Relaxed surfaces of BaV2O6 (C222)

Miller indices refer to the conventional cell with roughly a = 8.5 Å, b = 12.7 Å, c = 8.0 Å. A slab's termination, or an adsorbate's site, needn't be the most stable one. Unless it was free, the lattice is the bulk crystal's, which may come from another functional.

A (001) slab (3 Ba, 18 O and 6 V atoms), relaxed in r2SCAN with the first 17 atoms held:
27
Lattice="7.6215 0 0 -2.9036 7.0467 0 0 0 23.7308" pbc="T T F"
Ba -1.261 6.028 7.018
O 3.18 1.185 7.327
O 1.321 5.646 7.304
O 3.911 5.734 8.129
O 0.802 1.137 8.298
V 2.358 5.287 8.521
V 2.316 1.783 8.571
O 2.32 3.538 8.705
O 5.689 2.253 9.17
O -0.971 4.794 9.17
O 2.704 1.005 10.129
V -1.452 3.523 10.096
O 2.014 6.042 10.129
Ba 0 0 10.615
V 3.811 0 11.135
O -0.101 2.882 11.101
O 4.819 4.164 11.101
O -0.032 6.107 12.041
O 4.854 0.925 12.063
O 2.388 3.506 12.526
V 0.774 2.819 12.656
V 3.998 4.19 12.715
O 0.77 1.172 12.924
O 3.838 5.795 13.116
O -0.11 3.383 13.901
O 4.72 3.359 13.929
Ba 6.068 1.122 14.216

A (001) slab with OH added as an adsorbate (3 Ba, 1 H, 19 O and 6 V atoms, net moment 1 μB), relaxed in r2SCAN with the first 17 atoms held:
29
Lattice="7.6215 0 0 -2.9036 7.0467 0 0 0 23.7308" pbc="T T F"
Ba -1.261 6.028 7.018
O 3.18 1.185 7.327
O 1.321 5.646 7.304
O 3.911 5.734 8.129
O 0.802 1.137 8.298
V 2.358 5.287 8.521
V 2.316 1.783 8.571
O 2.32 3.538 8.705
O 5.689 2.253 9.17
O -0.971 4.794 9.17
O 2.704 1.005 10.129
V -1.452 3.523 10.096
O 2.014 6.042 10.129
Ba 0 0 10.615
V 3.811 0 11.135
O -0.101 2.882 11.101
O 4.819 4.164 11.101
O 4.866 0.961 11.982
O -0.013 6.166 12.14
V 4.066 4.168 12.766
O 0.763 1.037 12.934
O 2.57 3.222 12.953
O 3.744 5.765 13.068
V 1.821 1.882 13.884
O 5.14 3.588 13.859
H 0.192 7.021 13.851
Ba 6.083 1.189 14.27
O 3.131 0.745 14.457
O 0.899 2.375 15.133

A (001) slab with OH added as an adsorbate (3 Ba, 1 H, 19 O and 6 V atoms, net moment 1 μB), relaxed in r2SCAN with the first 17 atoms held:
29
Lattice="7.6215 0 0 -2.9036 7.0467 0 0 0 23.7308" pbc="T T F"
Ba -1.261 6.028 7.018
O 3.18 1.185 7.327
O 1.321 5.646 7.304
O 3.911 5.734 8.129
O 0.802 1.137 8.298
V 2.358 5.287 8.521
V 2.316 1.783 8.571
O 2.32 3.538 8.705
O 5.689 2.253 9.17
O -0.971 4.794 9.17
O 2.704 1.005 10.129
V -1.452 3.523 10.096
O 2.014 6.042 10.129
Ba 0 0 10.615
V 3.811 0 11.135
O -0.101 2.882 11.101
O 4.819 4.164 11.101
O 4.872 0.966 11.969
O -0.012 6.148 12.13
O 2.41 3.3 12.492
V 0.734 2.795 12.684
V 3.965 4.12 12.694
O 0.575 1.167 13.015
O 3.724 5.715 13.075
O 4.751 3.34 13.9
O -0.026 3.566 13.9
H 0.422 5.374 14.206
Ba 5.853 0.956 14.263
O 0.745 6.254 14.511

A (001) slab (3 Ba, 18 O and 6 V atoms), relaxed in HSE06+D4 with the first 17 atoms held:
27
Lattice="7.6215 0 0 -2.9036 7.0467 0 0 0 23.7308" pbc="T T F"
Ba -1.261 6.028 7.018
O 3.18 1.185 7.327
O 1.321 5.646 7.304
O 3.911 5.734 8.129
O 0.802 1.137 8.298
V 2.358 5.287 8.521
V 2.316 1.783 8.571
O 2.32 3.538 8.705
O 5.689 2.253 9.17
O -0.971 4.794 9.17
O 2.704 1.005 10.129
V -1.452 3.523 10.096
O 2.014 6.042 10.129
Ba 0 0 10.615
V 3.811 0 11.135
O -0.101 2.882 11.101
O 4.819 4.164 11.101
O -0.012 6.121 12.041
O 4.844 0.917 12.052
O 2.391 3.493 12.504
V 0.784 2.812 12.636
V 3.989 4.185 12.697
O 0.767 1.179 12.901
O 3.83 5.772 13.104
O -0.089 3.379 13.868
O 4.716 3.356 13.888
Ba 6.072 1.123 14.172

A (001) slab with OH added as an adsorbate (3 Ba, 1 H, 19 O and 6 V atoms, net moment 1 μB), relaxed in HSE06+D4 with the first 17 atoms held:
29
Lattice="7.6215 0 0 -2.9036 7.0467 0 0 0 23.7308" pbc="T T F"
Ba -1.261 6.028 7.018
O 3.18 1.185 7.327
O 1.321 5.646 7.304
O 3.911 5.734 8.129
O 0.802 1.137 8.298
V 2.358 5.287 8.521
V 2.316 1.783 8.571
O 2.32 3.538 8.705
O 5.689 2.253 9.17
O -0.971 4.794 9.17
O 2.704 1.005 10.129
V -1.452 3.523 10.096
O 2.014 6.042 10.129
Ba 0 0 10.615
V 3.811 0 11.135
O -0.101 2.882 11.101
O 4.819 4.164 11.101
O 4.864 0.935 11.989
O -0.008 6.157 12.095
O 2.422 3.272 12.462
V 0.745 2.812 12.667
V 3.966 4.094 12.68
O 0.549 1.206 13.031
O 3.722 5.666 13.091
O 4.758 3.306 13.855
O 0.037 3.639 13.855
Ba 5.849 0.911 14.241
H 0.428 5.342 14.259
O 0.726 6.205 14.646
